Relaxed crystal structures

CsPaSe3 (Pm-3m), relaxed in PBEsol:
{"group": "Pm-3m", "cell": {"a": 5.468}, "sites": [["Cs", "1a", 0, 0, 0], ["Pa", "1b", 0.5, 0.5, 0.5], ["Se", "3c", 0, 0.5, 0.5]]}
